Relaxed point defects in LiCu3P4Y8O8 (Aem2)

Each is one defect in a periodic cell, named by the atoms that it adds and removes. Nearby atoms may have rearranged, and its site needn't be the most stable one. Unless it was free, the lattice is the bulk crystal's, which may come from another functional.

Li in place of one O atom (Cu18Li7O47P24Y48, charge +1), relaxed in r2SCAN:
144
Lattice="0 0 13.4279 0 -11.6309 6.714 14.0966 0 0" pbc="T T T"
Y 2.036 -0.114 1.079
O 9.755 -0.02 1.116
P 7.047 -1.951 2.242
P 0.077 -1.931 2.26
Y 5.03 -0.197 3.298
Cu 0.014 -3.868 3.358
O 2.675 -3.875 3.36
Y 4.934 -3.901 3.368
Y 9.187 -3.873 3.368
O 11.442 -3.869 3.362
O 11.419 -0.006 3.375
Cu 14.079 -0.001 3.37
Y 2.075 -5.803 4.499
O 4.363 -5.812 4.491
Cu 7.081 -5.813 4.486
O 9.773 -5.81 4.51
Y 12.028 -5.809 4.451
O 4.316 -1.968 4.507
Y 2.085 -1.922 4.456
Cu 7.104 -1.943 4.501
O 9.734 -1.944 4.491
Y 12.015 -1.937 4.505
P 0.026 -7.749 5.608
P 7.067 -7.745 5.606
P 0.014 -3.866 5.596
P 7.062 -3.877 5.607
Li 0.28 -9.692 6.746
Y 4.981 -9.689 6.672
Y 9.183 -9.691 6.728
O 11.449 -9.692 6.724
O 2.686 -5.792 6.716
Y 4.954 -5.807 6.711
Y 9.232 -5.805 6.726
O 11.586 -5.808 6.738
Li 13.726 -5.805 6.723
Li 0.347 -1.932 6.726
O 2.539 -1.923 6.725
Y 4.903 -1.929 6.723
Y 9.174 -1.929 6.719
O 11.442 -1.928 6.724
O 2.561 -9.691 6.855
O 4.332 -11.578 7.815
Cu 7.103 -11.625 7.84
O 4.336 -7.801 7.812
Cu 7.105 -7.755 7.841
O 9.755 -7.732 7.83
Y 2.038 -7.641 7.792
Y 2.101 -3.905 7.848
Cu 7.063 -3.865 7.841
O 9.771 -3.884 7.832
O 4.357 -3.85 7.829
Cu 7.083 -0.002 7.832
Y 12.002 -11.585 7.866
Y 12.002 -7.8 7.866
Y 12.022 -3.818 7.851
O 4.344 -0.046 7.876
Y 12.004 -0.042 7.863
Li 3.401 -9.699 9.039
P 7.095 -9.687 8.985
P 14.026 -9.693 8.986
P 0.078 -5.825 8.973
P 7.044 -5.793 8.956
P 7.078 -1.929 8.963
P 14.07 -1.938 8.975
O 2.784 -11.394 10.05
O 2.786 -7.995 10.045
Y 5.028 -7.556 10.01
Y 9.139 -11.59 10.114
Y 9.141 -7.79 10.112
O 11.42 -7.746 10.089
Cu 14.081 -7.75 10.084
Cu 0.014 -3.883 10.072
O 2.676 -3.877 10.075
Y 9.187 -3.877 10.083
O 11.442 -3.885 10.076
Y 4.935 -3.85 10.082
Y 4.936 -0.009 10.103
Cu 6.329 -9.693 11.178
O 9.756 -9.69 11.228
Y 12 -9.692 11.164
Y 2.085 -5.829 11.171
O 4.315 -5.785 11.22
Cu 7.101 -5.81 11.215
O 9.733 -5.808 11.205
Y 12.016 -5.816 11.219
Y 2.075 -1.95 11.213
O 4.364 -1.938 11.206
Cu 7.08 -1.938 11.201
O 9.774 -1.941 11.224
Y 12.028 -1.944 11.165
Y 1.924 -9.691 11.341
P 0.01 -11.625 12.321
P 7.051 -11.598 12.302
P 0.011 -7.76 12.322
P 7.051 -7.779 12.303
P 0.014 -3.889 12.309
P 7.06 -3.869 12.322
P 0.027 -0.006 12.322
P 7.068 0 12.319
O 2.738 -9.691 13.425
Y 9.178 -9.691 13.406
O 11.57 -9.692 13.449
Li 0.351 -5.822 13.44
O 2.538 -5.829 13.438
Y 4.904 -5.82 13.436
Y 9.174 -5.821 13.433
O 11.441 -5.826 13.437
O 2.685 -1.961 13.431
Y 4.951 -1.94 13.425
Y 9.233 -1.945 13.44
Li 13.725 -1.949 13.437
Li 13.679 -9.692 13.453
O 11.587 -1.944 13.451
Y 4.989 -9.689 13.624
Cu 7.081 -7.745 14.546
O 4.356 -3.901 14.542
O 9.772 -3.867 14.545
Y 2.098 -11.589 14.588
O 9.753 -11.61 14.553
Y 2.099 -7.795 14.589
O 9.753 -7.772 14.553
O 4.343 -7.703 14.592
Y 12.005 -7.712 14.575
Cu 7.063 -3.882 14.554
Y 12.022 -3.938 14.564
Y 2.099 -3.849 14.562
P 0.057 -9.693 15.689
P 7.037 -9.687 15.685
P 7.079 -5.813 15.676
P 14.07 -5.819 15.689
Cu 0.016 -11.627 16.8
O 2.676 -11.629 16.816
Y 9.185 -11.626 16.802
O 11.439 -11.627 16.8
Cu 0.015 -7.755 16.801
O 2.675 -7.754 16.818
Y 9.186 -7.755 16.801
O 11.44 -7.757 16.8
Y 4.936 -7.74 16.817
Y 2.089 -9.692 17.918
Cu 7.085 -9.69 17.915
O 9.75 -9.69 17.917
Y 12.033 -9.692 17.931
O 4.343 -9.691 17.951

Li in place of one O atom (Cu18Li7O47P24Y48, charge -1), loosely relaxed in r2SCAN:
144
Lattice="0 0 13.4279 0 -11.6309 6.714 14.0966 0 0" pbc="T T T"
O 9.758 -0.025 1.115
Y 2.109 -0.203 1.158
P 7.052 -1.956 2.24
P 0.053 -1.934 2.264
Y 4.882 -3.816 3.317
Y 4.96 -0.289 3.255
O 2.65 -3.996 3.428
Cu 0.026 -3.878 3.362
Y 9.181 -3.87 3.369
O 11.435 -3.87 3.362
O 11.412 -0.003 3.375
Y 2.136 -1.935 4.342
Y 2.083 -5.84 4.522
O 4.38 -5.842 4.513
Cu 7.044 -5.801 4.478
O 9.781 -5.812 4.506
Y 12.032 -5.809 4.452
Cu 7.079 -1.943 4.503
O 9.739 -1.943 4.487
Y 12.019 -1.938 4.499
O 4.343 -1.986 4.645
P -0.001 -7.772 5.623
P 7.076 -7.737 5.601
P 7.085 -3.876 5.611
P 14.092 -3.87 5.6
Y 4.97 -9.653 6.646
Y 9.171 -9.698 6.736
O 11.425 -9.698 6.729
O 2.682 -5.801 6.734
Y 4.955 -5.803 6.708
Y 9.232 -5.8 6.718
O 11.577 -5.808 6.74
Li 13.734 -5.812 6.724
Li 0.443 -1.932 6.693
Y 9.164 -1.932 6.71
O 11.428 -1.926 6.716
Li 0.432 -9.725 6.769
O 2.53 -9.657 6.811
O 2.527 -1.926 6.774
Y 4.889 -1.93 6.768
Cu 7.07 -11.621 7.844
O 4.358 -11.447 7.775
O 4.339 -7.803 7.826
Cu 7.107 -7.752 7.837
O 9.755 -7.726 7.829
Y 2.04 -7.649 7.812
Y 2.101 -3.909 7.848
O 4.36 -3.871 7.84
Cu 7.068 -3.864 7.846
O 9.772 -3.883 7.834
Y 12.023 -3.811 7.842
Cu 7.087 -0.003 7.831
Y 12.01 -11.592 7.86
Y 12.004 -7.812 7.858
O 4.344 -0.027 7.886
Y 12.004 -0.049 7.857
P 7.115 -9.684 8.99
P 14.005 -9.687 8.984
P 0.068 -5.825 8.975
P 7.055 -5.792 8.957
P 7.086 -1.927 8.971
P 14.052 -1.936 8.953
Li 3.473 -9.701 9.057
O 2.781 -7.96 10.049
Y 5.035 -7.538 10.008
Y 9.131 -11.59 10.108
Cu 14.095 -11.627 10.081
O 2.782 -11.266 10.068
Y 9.141 -7.795 10.109
O 11.417 -7.745 10.088
Cu 14.069 -7.748 10.092
Cu 0 -3.877 10.064
O 2.673 -3.886 10.068
Y 9.188 -3.868 10.089
O 11.44 -3.885 10.075
Y 4.937 -3.845 10.091
Cu 0.002 0.001 10.077
Y 4.937 -0.007 10.109
Cu 6.264 -9.72 11.153
O 9.758 -9.69 11.231
Y 12.001 -9.695 11.16
Y 2.083 -5.828 11.169
O 4.314 -5.778 11.211
Cu 7.113 -5.814 11.217
O 9.735 -5.805 11.205
Y 12.016 -5.813 11.227
Y 2.083 -1.944 11.169
O 4.378 -1.935 11.17
Cu 7.037 -1.935 11.216
O 9.78 -1.937 11.224
Y 12.034 -1.94 11.173
Y 1.925 -9.667 11.349
P 0.005 -11.622 12.319
P 7.062 -11.593 12.296
P 7.055 -7.794 12.292
P 14.087 -7.74 12.333
P 7.073 -3.871 12.321
P 14.088 -3.894 12.302
O 2.653 -1.961 13.297
O 2.729 -9.685 13.439
Y 9.177 -9.693 13.405
O 11.567 -9.693 13.448
Li 13.67 -9.688 13.45
O 2.518 -5.856 13.423
Y 4.888 -5.855 13.418
Y 9.169 -5.814 13.435
O 11.428 -5.821 13.439
Y 9.223 -1.946 13.443
Li 13.807 -1.947 13.428
Li 0.438 -5.792 13.457
Y 4.896 -1.942 13.531
O 11.567 -1.946 13.45
Y 4.986 -9.69 13.63
Cu 7.088 -7.747 14.539
O 4.369 -4.006 14.481
O 9.773 -3.868 14.547
Y 2.095 -11.585 14.582
O 9.752 -11.61 14.552
Y 2.092 -7.791 14.594
O 9.755 -7.77 14.553
O 4.338 -7.715 14.601
Y 12.006 -7.703 14.573
Cu 7.047 -3.889 14.55
Y 12.028 -3.929 14.562
Y 2.149 -3.749 14.62
P 0.048 -9.691 15.686
P 7.048 -9.687 15.683
P 7.091 -5.816 15.673
P 14.049 -5.825 15.689
O 2.671 -11.616 16.807
Y 9.184 -11.63 16.805
O 11.434 -11.625 16.796
Cu -0.001 -7.759 16.812
O 2.671 -7.764 16.815
Y 9.187 -7.753 16.803
O 11.436 -7.76 16.799
Y 4.937 -7.733 16.815
Y 2.086 -9.697 17.914
O 4.344 -9.688 17.925
Cu 7.093 -9.686 17.912
O 9.748 -9.693 17.918
Y 12.035 -9.696 17.947
P 7.078 -11.627 19.037
P 14.092 -11.628 19.03

Li in place of one O atom (Cu18Li7O47P24Y48, charge -3), loosely relaxed in r2SCAN:
144
Lattice="0 0 13.4279 0 -11.6309 6.714 14.0966 0 0" pbc="T T T"
O 4.359 -0.041 1.143
Cu 7.085 -0.004 1.122
O 9.765 -0.018 1.115
Y 2.116 -0.227 1.228
Y 11.975 -0.046 1.185
P 7.089 -1.94 2.242
P 0.012 -1.952 2.253
O 11.433 -3.878 3.35
Cu 0.009 -3.887 3.354
O 2.677 -3.874 3.351
Y 4.945 -3.901 3.37
Y 9.184 -3.875 3.362
O 2.702 -0.05 3.393
Y 4.959 0 3.374
O 11.428 -0.006 3.364
Y 12.032 -5.807 4.432
Y 2.116 -5.799 4.476
O 4.417 -5.795 4.472
Cu 6.991 -5.831 4.483
O 9.789 -5.81 4.491
Y 2.098 -1.961 4.463
O 4.372 -1.964 4.466
Y 12.043 -1.952 4.519
Cu 7.067 -1.946 4.48
O 9.763 -1.941 4.481
P 0.077 -7.814 5.612
P 7.13 -7.754 5.599
P 7.098 -3.885 5.596
P 14.062 -3.868 5.595
P 14.063 -0.028 5.574
O 2.666 -5.741 6.595
Y 4.908 -9.735 6.743
Y 9.186 -9.684 6.702
O 11.485 -9.693 6.709
Li 13.303 -9.686 6.683
Li 1.23 -9.634 6.686
Y 9.201 -5.808 6.696
O 11.569 -5.818 6.711
Li 13.8 -5.831 6.693
Li 0.477 -1.941 6.743
O 2.529 -1.94 6.687
Y 4.889 -1.939 6.672
Y 9.167 -1.942 6.713
O 11.422 -1.943 6.72
Y 4.91 -5.809 6.802
O 4.387 -0.101 7.743
O 4.358 -7.864 7.762
Cu 7.062 -7.758 7.832
O 9.77 -7.729 7.831
Cu 7.054 -3.876 7.831
O 9.776 -3.904 7.822
O 4.388 -3.753 7.787
Y 12.035 -3.823 7.846
Y 12.032 -0.054 7.824
Cu 7.059 -0.001 7.825
Y 11.984 -7.698 7.906
Y 2.155 -3.978 7.918
Y 2.177 -7.435 7.996
P 0.035 -9.695 8.872
P 7.115 -1.936 8.947
P 7.111 -9.692 8.956
P 7.042 -5.814 8.953
P 14.091 -5.797 8.976
P 14.026 -1.926 8.967
Cu 0.026 -7.778 10.047
Y 4.904 -7.669 10.036
Y 4.895 -3.944 10.027
Y 9.165 -11.626 10.098
Cu 14.082 -11.609 10.051
Y 9.157 -7.753 10.095
O 11.419 -7.752 10.079
Cu 0.032 -3.856 10.085
Y 9.173 -3.882 10.075
O 11.423 -3.872 10.072
O 2.661 -3.751 10.142
O 2.683 -0.148 10.067
Cu 0.023 0 10.101
Y 9.159 -0.011 10.07
O 11.421 -0.003 10.061
O 2.679 -7.828 10.184
Y 2.153 -5.794 11.07
Y 12.026 -1.952 11.142
Y 2.122 -9.726 11.159
O 4.424 -9.72 11.166
Cu 6.981 -9.68 11.197
O 9.781 -9.693 11.214
Y 12.029 -9.687 11.173
Cu 7.037 -5.809 11.198
O 9.761 -5.813 11.188
Y 12.048 -5.807 11.22
O 4.429 -1.932 11.234
Cu 6.982 -1.936 11.176
O 9.781 -1.941 11.208
O 4.389 -5.792 11.321
Y 2.127 -1.918 11.256
P 7.096 -11.626 12.306
P 14.055 -7.75 12.281
P 7.11 -7.748 12.312
P 7.096 -3.868 12.312
P 14.065 -3.88 12.321
P 7.109 -0.002 12.312
O 2.645 -9.701 13.288
Y 9.212 -9.692 13.425
O 11.554 -9.699 13.424
Li 13.833 -9.701 13.395
Li 0.48 -5.844 13.405
O 2.529 -5.787 13.449
Y 9.166 -5.818 13.417
O 11.422 -5.818 13.427
Y 4.965 -1.95 13.422
Y 9.202 -1.946 13.408
O 11.564 -1.933 13.429
Li 13.777 -1.914 13.411
Y 4.898 -9.692 13.511
Y 4.888 -5.779 13.451
O 2.696 -2.003 13.455
O 9.771 -11.615 14.536
Cu 7.055 -7.752 14.543
O 9.774 -7.773 14.534
O 4.387 -7.654 14.457
Y 12.033 -7.71 14.525
O 9.776 -3.858 14.53
Y 12.03 -3.942 14.544
Y 2.154 -11.503 14.582
Y 2.156 -7.893 14.575
Y 2.102 -3.87 14.57
O 4.372 -3.877 14.574
Cu 7.08 -3.879 14.55
P 0.001 -9.698 15.655
P 7.043 -9.69 15.667
P 7.107 -5.815 15.67
P 14.035 -5.825 15.658
Y 4.906 -11.557 16.722
Y 4.909 -7.833 16.729
O 11.427 -7.751 16.768
Cu 0.019 -7.749 16.792
Y 9.163 -7.741 16.783
O 2.682 -7.612 16.778
Y 2.185 -9.693 17.567
Y 11.993 -9.689 17.791
Cu 7.044 -9.695 17.912
O 9.76 -9.692 17.891
O 4.374 -9.681 18.043
P 0.086 -11.556 19.059

Li in place of one O atom (Cu18Li7O47P24Y48, charge -2, atomic moments summing to 0.6 μB), relaxed in r2SCAN:
144
Lattice="0 0 13.4279 0 -11.6309 6.714 14.0966 0 0" pbc="T T T"
O 4.356 -0.028 1.127
Cu 7.082 -0.004 1.118
O 9.762 -0.018 1.115
Y 2.116 -0.22 1.217
Y 11.974 -0.046 1.186
P 7.08 -1.939 2.241
P 0.018 -1.951 2.252
O 11.434 -3.877 3.35
Cu 0.01 -3.888 3.351
O 2.682 -3.876 3.354
Y 4.947 -3.894 3.372
Y 9.184 -3.872 3.361
O 2.703 -0.045 3.387
O 11.429 -0.007 3.364
Y 12.03 -5.804 4.435
Y 2.112 -5.809 4.469
O 4.413 -5.809 4.461
Cu 7.015 -5.822 4.488
O 9.783 -5.809 4.491
Y 2.099 -1.959 4.462
O 4.371 -1.959 4.477
Y 12.044 -1.952 4.519
Cu 7.062 -1.942 4.48
O 9.762 -1.941 4.481
P 0.081 -7.816 5.613
P 7.113 -7.754 5.597
P 7.093 -3.878 5.599
P 14.069 -3.872 5.591
P 14.069 -0.026 5.575
O 2.668 -5.739 6.59
Y 4.912 -9.732 6.716
Y 9.186 -9.685 6.703
O 11.484 -9.694 6.71
Li 13.299 -9.689 6.684
Li 1.215 -9.625 6.712
Y 9.2 -5.807 6.7
O 11.565 -5.818 6.71
Li 13.821 -5.832 6.694
Li 0.46 -1.95 6.736
O 2.529 -1.916 6.699
Y 4.892 -1.916 6.684
Y 9.168 -1.944 6.711
O 11.425 -1.945 6.72
Y 4.91 -5.805 6.807
O 4.357 -7.871 7.754
Cu 7.058 -7.757 7.83
O 9.768 -7.732 7.828
Cu 7.05 -3.874 7.832
O 9.773 -3.902 7.822
Y 12.035 -3.828 7.843
O 4.386 -3.74 7.785
Y 12.028 -0.054 7.82
O 4.379 -0.045 7.775
Y 11.984 -7.697 7.905
Y 2.157 -3.978 7.919
Y 2.182 -7.434 7.996
P 0.04 -9.695 8.875
P 7.105 -9.691 8.95
P 7.104 -1.934 8.948
P 0.001 -5.797 8.976
P 7.038 -5.813 8.953
P 14.035 -1.924 8.967
Cu 0.028 -7.777 10.049
Y 4.905 -7.665 10.031
Y 4.897 -3.95 10.028
O 2.698 -0.111 10.049
Y 4.958 -11.629 10.079
Y 9.166 -11.629 10.096
Cu 14.087 -11.61 10.051
Y 9.159 -7.75 10.092
O 11.422 -7.752 10.079
Cu 0.033 -3.856 10.082
Y 9.174 -3.887 10.072
O 11.424 -3.872 10.07
O 2.664 -3.747 10.147
Cu 0.005 0.001 10.104
Y 9.163 -0.014 10.069
O 11.425 -0.004 10.06
O 2.682 -7.834 10.187
Y 2.154 -5.795 11.071
Y 12.023 -1.955 11.144
Y 2.115 -9.728 11.173
O 4.415 -9.725 11.182
Cu 7.009 -9.681 11.187
O 9.778 -9.692 11.212
Y 12.028 -9.689 11.172
Cu 7.034 -5.812 11.198
O 9.759 -5.814 11.188
Y 12.048 -5.807 11.217
O 4.422 -1.915 11.23
Cu 7.011 -1.945 11.181
O 9.777 -1.943 11.207
O 4.387 -5.793 11.335
Y 2.119 -1.908 11.25
P 7.086 -11.624 12.305
P 14.062 -7.752 12.284
P 7.096 -7.75 12.311
P 7.093 -3.873 12.314
P 14.074 -3.875 12.318
P 7.098 -0.003 12.309
O 2.655 -9.699 13.333
Y 4.921 -9.69 13.446
Y 9.215 -9.692 13.424
O 11.552 -9.696 13.424
Li 13.834 -9.701 13.4
Li 0.462 -5.835 13.399
Y 9.168 -5.817 13.416
O 11.425 -5.818 13.424
Y 4.966 -1.956 13.423
Y 9.203 -1.948 13.411
O 11.566 -1.933 13.429
Li 13.776 -1.912 13.411
O 2.53 -5.812 13.463
Y 4.893 -5.803 13.464
O 2.698 -2.008 13.451
Cu 7.064 -11.629 14.539
O 9.769 -11.617 14.536
Cu 7.062 -7.754 14.544
O 9.77 -7.771 14.533
O 4.378 -7.712 14.491
Y 12.03 -7.708 14.525
O 9.775 -3.859 14.53
Y 12.03 -3.942 14.544
Y 2.131 -11.538 14.565
Y 2.131 -7.859 14.558
Y 2.104 -3.872 14.57
O 4.372 -3.89 14.568
Cu 7.076 -3.881 14.551
P 0.003 -9.699 15.659
P 7.051 -9.69 15.664
P 7.095 -5.816 15.672
P 14.042 -5.828 15.659
Y 4.932 -11.615 16.755
Cu 0.006 -7.751 16.795
Y 4.932 -7.778 16.764
O 11.428 -7.751 16.769
O 2.695 -7.652 16.764
Y 9.165 -7.74 16.783
Y 2.159 -9.697 17.605
Y 11.987 -9.69 17.795
Cu 7.055 -9.695 17.907
O 9.755 -9.691 17.89
O 4.373 -9.689 17.971
P 0.097 -11.553 19.061

Li in place of one P atom (Cu18Li7O48P23Y48, charge +2), loosely relaxed in r2SCAN:
144
Lattice="0 0 13.4279 0 -11.6309 6.714 14.0966 0 0" pbc="T T T"
Y 2.072 -0.008 1.167
P 7.042 -1.93 2.211
P 0.012 -1.809 2.396
O 2.698 -3.9 3.307
Y 4.97 -3.908 3.326
Y 9.11 -3.903 3.321
O 11.38 -3.91 3.297
Cu 14.095 -3.866 3.328
Cu 14.088 -0.018 3.976
Y 2.208 -1.983 4.337
Y 11.876 -1.988 4.309
Y 2.083 -5.824 4.449
Y 11.989 -5.84 4.399
O 4.415 -1.959 4.437
O 9.674 -1.959 4.43
O 4.349 -5.829 4.455
Cu 7.055 -5.818 4.461
O 9.745 -5.834 4.467
Cu 7.037 -1.932 4.457
P 0 -7.731 5.571
P 7.044 -7.736 5.593
P 7.052 -3.872 5.585
P 0.004 -3.69 5.589
Li 13.17 -1.684 6.531
Li 0.917 -1.745 6.592
Y 4.886 -9.668 6.73
Y 9.177 -9.666 6.722
O 2.642 -5.782 6.683
Y 4.936 -5.795 6.679
Y 9.187 -5.797 6.682
O 11.557 -5.775 6.683
Li 13.82 -5.73 6.654
Y 4.948 -1.918 6.701
Y 9.135 -1.913 6.694
O 2.662 -1.837 6.673
O 11.425 -1.829 6.659
Li 0.213 -9.684 6.8
O 2.522 -9.664 6.76
O 11.48 -9.665 6.757
O 4.33 -11.608 7.824
Cu 7.041 -11.615 7.822
O 9.757 -11.624 7.818
Y 2.093 -7.674 7.821
O 4.341 -7.723 7.801
Cu 7.045 -7.731 7.82
O 9.758 -7.702 7.8
Y 12.003 -7.739 7.83
Y 2.121 -3.912 7.828
Cu 7.054 -3.862 7.823
Y 11.965 -3.858 7.846
O 4.35 -3.845 7.805
O 9.752 -3.849 7.796
Y 12.015 -11.585 7.875
P 14.077 -1.842 8.802
P 7.048 -9.669 8.934
P 0.021 -5.784 8.939
P 7.048 -5.793 8.94
P 7.05 -1.926 8.956
P 14.074 -9.82 9.136
Cu 0.001 -7.741 10.017
O 2.682 -7.72 10.042
Y 4.948 -7.719 10.05
Y 9.146 -7.708 10.049
O 11.413 -7.724 10.044
Cu 0 -3.783 9.987
O 2.66 -3.837 10.042
O 11.43 -3.84 10.047
O 2.699 -11.625 10.096
Y 4.963 -11.605 10.056
Y 9.123 -11.607 10.051
O 11.386 -11.623 10.087
Y 9.159 -3.852 10.077
Y 4.93 -3.842 10.072
Cu 0.001 -0.004 10.088
Y 2.149 -9.637 11.137
Y 11.938 -9.638 11.136
Y 2.086 -5.784 11.128
O 4.39 -9.652 11.176
Cu 7.054 -9.671 11.179
O 9.699 -9.65 11.179
O 4.338 -5.785 11.185
Cu 7.033 -5.797 11.178
O 9.748 -5.786 11.171
Y 12.021 -5.794 11.17
Y 2.081 -1.922 11.243
O 4.347 -1.93 11.226
Cu 7.051 -1.93 11.2
O 9.749 -1.933 11.237
Y 12.002 -1.921 11.214
P 7.048 -11.614 12.305
P 14.084 -7.864 12.277
P 7.039 -7.729 12.302
P 7.043 -3.867 12.3
P 14.09 -3.86 12.251
Li 14.051 -10.048 13.203
O 11.498 -9.753 13.391
O 2.618 -9.749 13.393
Y 4.947 -9.676 13.41
Y 9.154 -9.674 13.414
Li 0.252 -5.854 13.373
O 2.523 -5.832 13.397
Y 4.887 -5.818 13.4
Y 9.171 -5.825 13.392
O 11.463 -5.842 13.392
Y 4.916 -1.935 13.436
Y 9.199 -1.937 13.442
O 2.616 -1.936 13.468
O 11.559 -1.943 13.473
Li 13.872 -1.933 13.504
Y 2.072 -7.803 14.525
O 4.317 -7.759 14.504
O 9.764 -7.774 14.508
Y 12.028 -7.768 14.5
Cu 7.038 -7.744 14.536
Y 11.992 -3.953 14.513
Y 2.093 -3.878 14.528
O 4.336 -3.904 14.504
Cu 7.041 -3.879 14.524
O 9.745 -3.893 14.498
O 4.408 -11.599 14.594
Cu 7.047 -11.612 14.554
O 9.683 -11.598 14.594
Y 2.221 -11.543 14.691
Y 11.868 -11.536 14.703
P 0.007 -9.744 15.595
P 7.046 -5.812 15.649
P 7.04 -9.666 15.674
P 14.071 -5.813 15.664
Cu 14.089 -7.796 16.733
O 2.703 -11.614 16.844
Y 4.973 -11.615 16.84
Y 9.114 -11.61 16.843
O 11.382 -11.608 16.85
O 2.651 -7.764 16.763
Y 4.916 -7.76 16.775
Y 9.173 -7.772 16.77
O 11.438 -7.775 16.754
Y 2.075 -9.679 17.924
Cu 7.034 -9.671 17.917
O 9.745 -9.668 17.944
O 4.336 -9.667 17.955
Y 12.023 -9.68 17.957
P 7.043 -11.614 19.028
P 14.094 -11.622 19.023

Li in place of one P atom (Cu18Li7O48P23Y48, charge -2), relaxed in r2SCAN:
144
Lattice="0 0 13.4279 0 -11.6309 6.714 14.0966 0 0" pbc="T T T"
O 4.277 -0.072 1.042
O 9.815 -0.112 1.049
Y 2.073 -0.059 1.116
Cu 7.037 0.001 1.104
P 0.031 -1.943 2.239
P 7.034 -1.944 2.232
O 2.663 -3.878 3.338
O 11.425 -3.87 3.334
Cu 14.092 -3.872 3.349
O 11.43 -0.002 3.348
Y 4.928 -3.87 3.354
Y 9.159 -3.851 3.353
Cu 14.095 -0.004 3.351
Y 12.008 -5.799 4.441
Y 2.1 -1.93 4.434
Y 2.061 -5.8 4.491
O 4.343 -5.81 4.479
Cu 7.06 -5.839 4.51
O 9.753 -5.809 4.494
O 4.338 -1.962 4.51
O 9.743 -1.961 4.494
Cu 7.026 -1.937 4.48
Y 12.004 -1.929 4.487
P 7.045 -7.79 5.644
P 14.089 -7.755 5.593
P 7.045 -3.881 5.595
P 14.09 -3.866 5.581
Li 0.347 -9.698 6.709
O 2.508 -9.697 6.724
O 11.442 -9.7 6.718
O 2.631 -5.791 6.697
Y 4.903 -5.804 6.707
Y 9.226 -5.799 6.716
O 11.579 -5.792 6.708
Li 13.747 -5.81 6.704
Li 0.349 -1.931 6.701
O 2.523 -1.923 6.723
Y 4.88 -1.926 6.709
Y 9.164 -1.923 6.697
O 11.438 -1.921 6.719
Y 4.899 -9.708 6.786
Y 9.148 -9.715 6.783
Y 12.016 -11.596 7.836
Y 12.009 -7.808 7.843
Y 2.073 -7.709 7.838
O 4.288 -7.698 7.786
O 9.791 -7.671 7.795
Y 2.071 -3.917 7.829
O 4.325 -3.853 7.814
Cu 7.041 -3.869 7.826
O 9.762 -3.872 7.817
Y 12.016 -3.822 7.825
O 4.332 -0.01 7.827
Cu 7.044 -7.687 7.856
Y 12.01 -0.04 7.853
Li 7.051 -9.707 8.942
P 7.045 -1.93 8.917
P 14.055 -9.697 8.959
P 0.033 -5.819 8.953
P 7.036 -5.794 8.971
P 14.059 -1.939 8.954
Y 4.947 -11.558 10.018
Y 9.146 -11.573 10.017
O 2.658 -3.876 10.048
O 11.433 -3.884 10.05
O 2.661 -11.627 10.055
O 2.64 -7.754 10.069
Y 4.906 -7.788 10.061
Y 9.187 -7.781 10.063
Cu 14.09 -7.755 10.067
O 11.452 -7.744 10.075
Y 4.916 -3.876 10.065
Y 9.174 -3.893 10.064
Cu 14.089 -3.878 10.057
O 2.662 -0.017 10.077
Y 4.928 -0.007 10.089
O 11.427 -0.013 10.078
Cu 14.095 -0.002 10.071
Y 2.062 -9.697 11.203
Y 12.013 -9.698 11.157
Cu 7.074 -9.627 11.225
Y 2.08 -5.817 11.153
O 4.325 -5.789 11.224
Cu 7.028 -5.798 11.204
O 9.753 -5.789 11.211
Y 12.023 -5.817 11.207
Y 2.06 -1.955 11.204
O 9.754 -1.955 11.193
Y 12.01 -1.952 11.153
O 4.342 -1.949 11.182
Cu 7.059 -1.942 11.158
O 4.303 -9.68 11.263
O 9.8 -9.674 11.304
P 7.043 -11.601 12.256
P 14.093 -11.629 12.301
P 14.094 -7.76 12.306
P 7.039 -7.723 12.333
P 0.001 -3.897 12.291
P 7.043 -3.867 12.316
P 7.048 -0.016 12.293
P 14.091 -0.01 12.302
Y 4.909 -9.682 13.428
Li 13.755 -9.695 13.433
Li 0.345 -5.826 13.423
O 2.522 -5.836 13.441
Y 4.88 -5.827 13.43
Y 9.164 -5.829 13.42
O 11.441 -5.833 13.432
O 2.629 -1.981 13.405
Y 4.912 -1.95 13.41
Y 9.216 -1.956 13.418
O 11.586 -1.985 13.41
Li 13.753 -1.957 13.414
O 2.635 -9.692 13.454
Y 9.229 -9.683 13.451
O 11.585 -9.69 13.472
Cu 7.043 -11.615 14.508
O 9.756 -11.618 14.544
O 4.332 -3.904 14.531
O 9.754 -3.885 14.53
Y 12.009 -3.936 14.545
Y 2.078 -3.847 14.544
Y 2.079 -11.58 14.567
Y 2.072 -7.808 14.571
O 9.764 -7.76 14.556
O 4.324 -7.74 14.553
Cu 7.039 -7.746 14.566
Y 12.018 -7.714 14.571
Cu 7.041 -3.894 14.558
P 0.035 -9.695 15.688
P 7.039 -9.694 15.663
P 7.048 -5.827 15.696
P 14.059 -5.819 15.675
Y 9.162 -11.622 16.806
Y 9.175 -7.761 16.806
Cu 14.092 -7.752 16.791
O 2.659 -7.74 16.798
Y 4.915 -7.747 16.806
O 11.432 -7.745 16.797
Y 2.096 -9.697 17.878
O 4.337 -9.693 17.901
Cu 7.029 -9.692 17.903
O 9.746 -9.692 17.884
Y 12.009 -9.698 17.932
